Relaxed point defects in BeFeIr2 (Fm-3m)

Each is one defect in a periodic cell, named by the atoms that it adds and removes. Nearby atoms may have rearranged, and its site needn't be the most stable one. Unless it was free, the lattice is the bulk crystal's, which may come from another functional.

One Fe vacancy (Be16Fe15Ir32, net moment 59.7 μB), relaxed in r2SCAN:
63
Lattice="-5.813 5.813 -5.813 5.813 5.813 -5.813 5.813 -5.813 -5.813" pbc="T T T"
Ir 4.364 4.364 -15.985
Ir 7.262 1.454 -13.075
Ir 4.364 4.364 -13.081
Ir 7.262 4.359 -13.075
Ir 1.454 7.262 -13.075
Ir 4.359 7.262 -13.075
Fe 2.907 0.024 -11.602
Fe 0.024 2.907 -11.602
Be 2.907 2.907 -11.624
Fe 5.789 2.907 -11.602
Fe 2.907 5.789 -11.602
Ir 7.262 -1.449 -10.172
Ir 7.268 1.449 -10.177
Ir 10.172 1.449 -10.177
Ir -1.449 7.262 -10.172
Ir 1.449 7.268 -10.177
Ir 1.449 10.172 -10.177
Ir 1.494 1.494 -10.132
Ir 4.319 1.494 -10.132
Ir 1.494 4.319 -10.132
Ir 4.319 4.319 -10.132
Fe 0.024 0.024 -8.72
Be 2.907 0.002 -8.72
Fe 5.789 0.024 -8.72
Be 8.72 0 -8.72
Be 0.002 2.907 -8.72
Be 5.811 2.907 -8.72
Fe 0.024 5.789 -8.72
Be 2.907 5.811 -8.72
Fe 5.789 5.789 -8.72
Be 0 8.72 -8.72
Ir 4.364 -4.359 -7.262
Ir 4.364 -1.454 -7.262
Ir 7.262 -1.449 -7.268
Ir 1.494 1.494 -7.307
Ir 4.319 1.494 -7.307
Ir 1.494 4.319 -7.307
Ir 4.319 4.319 -7.307
Ir -4.359 4.364 -7.262
Ir -1.454 4.364 -7.262
Ir -1.449 7.262 -7.268
Be 2.907 -2.907 -5.813
Be 0 0 -5.813
Fe 2.907 0.024 -5.837
Be 5.813 0 -5.813
Be -2.907 2.907 -5.813
Fe 0.024 2.907 -5.837
Be 2.907 2.907 -5.815
Fe 5.789 2.907 -5.837
Be 0 5.813 -5.813
Fe 2.907 5.789 -5.837
Ir 1.454 -1.449 -4.364
Ir 4.359 -1.449 -4.364
Ir 1.449 1.449 -4.359
Ir -1.449 1.454 -4.364
Ir -1.449 4.359 -4.364
Fe 2.907 -2.907 -2.907
Be 2.907 0 -2.907
Fe -2.907 2.907 -2.907
Be 0 2.907 -2.907
Fe 2.907 2.907 -2.907
Ir 1.449 1.449 -1.454
Be 0 0 0
